Relaxed structures: P63/mmc Ti(10-10) on Fm-3m CaO(100)

5 cells of Ti(10-10) on 6 of CaO(100), with [2-423] along [01-3]; the film is strained by +3.5% and −1.9% in the plane and −1.2% along its normal. The learned potential PET-MAD placed the film on the substrate, for up to three pairs of terminations. DFT then relaxed up to 6 Å on each side of the interface, with the rest of the substrate held and the rest of the film rigid, and the same atoms of each slab alone.

The interface (Ca48O48Ti50), relaxed in r2SCAN+rVV10:
146
Lattice="3.3892 6.7783 0 -6.7783 6.7783 0 0 0 43.2" pbc="T T F"
O -0.001 3.386 6.882
Ca -1.694 5.081 6.851
Ca 1.696 5.081 6.851
O -3.39 6.775 6.882
O -0.001 6.775 6.882
O 3.389 6.775 6.882
Ca -5.083 8.47 6.851
Ca -1.694 8.47 6.851
Ca 1.696 8.47 6.851
O -3.39 10.165 6.882
O -0.001 10.165 6.882
Ca -1.694 11.859 6.851
Ca -3.388 3.388 9.217
Ca 0.001 3.388 9.217
O -1.695 5.084 9.226
O 1.694 5.084 9.226
Ca -6.778 6.777 9.217
Ca -3.389 6.777 9.217
Ca 0.001 6.777 9.217
O -5.085 8.473 9.226
O -1.695 8.473 9.226
O 1.694 8.473 9.226
Ca -3.389 10.166 9.217
O -1.695 11.862 9.226
O 0 0 11.608
Ca -1.695 1.695 11.608
O -3.389 3.389 11.608
O 0 3.389 11.608
Ca -5.084 5.084 11.608
Ca -1.695 5.084 11.608
Ca 1.695 5.084 11.608
O -3.389 6.778 11.608
O 0 6.778 11.608
Ca -5.084 8.473 11.608
Ca -1.695 8.473 11.608
O -3.389 10.168 11.608
Ca 0 0 14.005
O -1.695 1.695 14.005
Ca -3.389 3.389 14.005
Ca 0 3.389 14.005
O -5.084 5.084 14.005
O -1.695 5.084 14.005
O 1.695 5.084 14.005
Ca -3.389 6.778 14.005
Ca 0 6.778 14.005
O -5.084 8.473 14.005
O -1.695 8.473 14.005
Ca -3.389 10.168 14.005
O 0 0 16.401
Ca -1.695 1.695 16.401
O -3.389 3.389 16.401
O 0 3.389 16.401
Ca -5.084 5.084 16.401
Ca -1.695 5.084 16.401
Ca 1.695 5.084 16.401
O -3.389 6.778 16.401
O 0 6.778 16.401
Ca -5.084 8.473 16.401
Ca -1.695 8.473 16.401
O -3.389 10.168 16.401
Ca 0 0 18.798
O -1.695 1.695 18.798
Ca -3.389 3.389 18.798
Ca 0 3.389 18.798
O -5.084 5.084 18.798
O -1.695 5.084 18.798
O 1.695 5.084 18.798
Ca -3.389 6.778 18.798
Ca 0 6.778 18.798
O -5.084 8.473 18.798
O -1.695 8.473 18.798
Ca -3.389 10.168 18.798
Ca -5.095 5.11 21.137
O -3.365 3.37 21.153
O 0.007 3.355 21.223
Ca -1.68 5.046 21.162
Ca 1.678 5.093 21.214
O -3.338 6.787 21.163
O -0.029 6.776 21.188
O 3.37 6.795 21.219
Ca 1.698 8.444 21.206
Ca -5.065 8.464 21.21
Ca -1.716 8.508 21.165
O -3.421 10.19 21.181
O -4.997 5.124 23.353
Ca -3.43 3.443 23.485
Ca -3.336 6.71 23.513
Ca -0.135 6.786 23.524
Ca 0.038 3.225 23.64
O -1.683 4.958 23.649
O -1.717 8.602 23.595
Ca -3.383 10.348 23.589
O 1.562 5.134 23.679
Ca -6.685 6.723 23.723
O -4.931 8.424 23.663
O 1.576 8.408 23.732
Ti -1.673 8.96 25.646
Ti -1.676 4.675 25.742
Ti 1.231 5.307 25.705
Ti -4.539 8.265 25.712
Ti 1.375 8.309 25.776
Ti -4.514 5.282 26.297
Ti 0.208 2.915 26.776
Ti -6.593 6.738 26.777
Ti -1.434 7.013 26.778
Ti -3.617 10.706 26.762
Ti -3.346 3.348 27.799
Ti -0.563 5.078 28.364
Ti 1.747 6.606 28.362
Ti -5.16 7.946 28.478
Ti -2.687 8.999 28.471
Ti -3.12 6.068 28.84
Ti -2.277 11.753 28.953
Ti -0.962 2.405 29.127
Ti 1.822 3.812 29.127
Ti -0.434 7.764 29.204
Ti 0.062 0.295 30.828
Ti -1.971 4.362 30.828
Ti 0.74 5.718 30.828
Ti -4.005 8.429 30.828
Ti -1.293 9.785 30.828
Ti 0.402 3.004 31.585
Ti -4.343 5.715 31.585
Ti -1.632 7.071 31.585
Ti 1.079 8.427 31.585
Ti -3.666 11.138 31.585
Ti -3.337 3.687 33.33
Ti -0.626 5.042 33.33
Ti 2.086 6.398 33.33
Ti -5.371 7.754 33.33
Ti -2.659 9.109 33.33
Ti -0.963 2.329 34.052
Ti 1.749 3.685 34.052
Ti -2.996 6.396 34.052
Ti -0.285 7.752 34.052
Ti -2.318 11.819 34.052
Ti 0.046 0.289 35.698
Ti -1.987 4.356 35.698
Ti 0.724 5.712 35.698
Ti -4.021 8.423 35.698
Ti -1.309 9.779 35.698
Ti 0.386 3 36.434
Ti -4.359 5.711 36.434
Ti -1.648 7.067 36.434
Ti 1.064 8.423 36.434
Ti -3.681 11.134 36.434

The strained slab of P63/mmc Ti(10-10) alone (Ti50), relaxed in r2SCAN+rVV10:
50
Lattice="3.3892 6.7783 0 -6.7783 6.7783 0 0 0 24" pbc="T T F"
Ti 0.014 0.033 6.687
Ti -2.035 4.094 6.688
Ti 0.679 5.45 6.686
Ti -4.077 8.157 6.687
Ti -1.339 9.524 6.686
Ti 0.344 2.741 7.439
Ti -4.398 5.449 7.437
Ti -1.689 6.807 7.443
Ti 1.027 8.159 7.44
Ti -3.719 10.871 7.444
Ti -3.388 3.412 9.121
Ti -0.678 4.769 9.121
Ti 2.035 6.123 9.121
Ti -5.423 7.48 9.121
Ti -2.71 8.835 9.121
Ti -1.012 2.058 9.868
Ti 1.699 3.413 9.868
Ti -3.046 6.125 9.868
Ti -0.334 7.48 9.868
Ti -2.367 11.547 9.868
Ti 0.006 0.025 11.619
Ti -2.028 4.092 11.619
Ti 0.684 5.448 11.619
Ti -4.061 8.159 11.619
Ti -1.35 9.515 11.619
Ti 0.345 2.734 12.376
Ti -4.4 5.446 12.376
Ti -1.689 6.801 12.376
Ti 1.023 8.157 12.376
Ti -3.722 10.868 12.376
Ti -3.394 3.417 14.121
Ti -0.682 4.772 14.121
Ti 2.029 6.128 14.121
Ti -5.427 7.484 14.121
Ti -2.716 8.839 14.121
Ti -1.019 2.06 14.844
Ti 1.692 3.415 14.844
Ti -3.053 6.127 14.844
Ti -0.341 7.482 14.844
Ti -2.375 11.549 14.844
Ti -0.01 0.019 16.49
Ti -2.044 4.086 16.49
Ti 0.668 5.442 16.49
Ti -4.077 8.153 16.49
Ti -1.366 9.509 16.49
Ti 0.329 2.73 17.226
Ti -4.416 5.442 17.226
Ti -1.704 6.797 17.226
Ti 1.007 8.153 17.226
Ti -3.738 10.864 17.226
